Relaxed surfaces of Gd4Ga2O9 (P21/c)

Miller indices refer to the conventional cell with roughly a = 7.5 Å, b = 10.7 Å, c = 11.4 Å, beta = 108.2°. A slab's termination, or an adsorbate's site, needn't be the most stable one. Unless it was free, the lattice is the bulk crystal's, which may come from another functional.

A (001) slab (8 Ga, 16 Gd and 36 O atoms), relaxed in r2SCAN with the first 25 atoms held:
60
Lattice="7.5024 0 0 0 10.6843 0 0 0 27.6797" pbc="T T F"
O 4.57 7.785 11.581
O 0.846 2.584 11.756
Gd 2.952 1.22 11.917
Gd 6.712 1.019 12.131
O 4.742 10.449 12.352
O 1.2 10.63 12.737
O 6.751 8.213 13.027
Ga 1.007 8.842 12.953
O 6.837 5.325 13.108
O 2.895 5.389 13.14
Ga 4.978 8.787 13.059
Gd 4.893 4.107 13.293
Gd 1.089 3.943 13.633
O 3.225 2.54 13.818
O 6.415 2.526 13.979
O 1.465 8.159 14.572
O 4.655 8.144 14.733
Gd 6.791 6.741 14.918
Gd 2.987 6.578 15.258
O 4.984 5.295 15.41
O 1.042 5.359 15.443
Ga 2.901 1.897 15.492
O 1.129 2.471 15.524
Ga 6.872 1.842 15.598
O 6.68 0.054 15.814
O 1.081 10.664 7.765
Gd 6.638 1.245 7.994
O 4.724 10.655 8.008
Gd 2.886 1.273 8.3
O 5.013 2.742 8.383
O 0.733 2.651 8.568
O 6.593 8.108 9.523
Gd 0.878 9.424 9.536
Gd 4.93 9.547 9.891
O 6.758 0.19 10.036
Ga 4.702 3.424 10.013
O 2.925 2.823 10.133
Ga 1.155 3.455 10.117
O 2.816 10.59 10.054
O 1.025 5.247 10.449
O 4.882 5.117 10.729
Gd 6.719 6.566 11.113
Gd 2.931 6.262 11.184
O 1.428 7.94 11.379
O 5.107 2.472 11.554
O 3.098 0.159 15.983
Gd 1.19 9.57 16.31
Gd 4.888 9.422 16.582
O 6.883 8.178 16.672
O 2.933 8.282 16.795
O 3.27 3.045 16.905
O 6.559 2.916 17.075
Gd 1.125 4.116 17.25
Gd 4.951 4.402 17.407
O 2.926 5.64 17.75
O 6.913 5.504 18.095
Ga 6.898 7.31 18.335
Ga 2.922 7.366 18.391
O 4.924 7.87 18.51
O 1.145 7.959 18.799
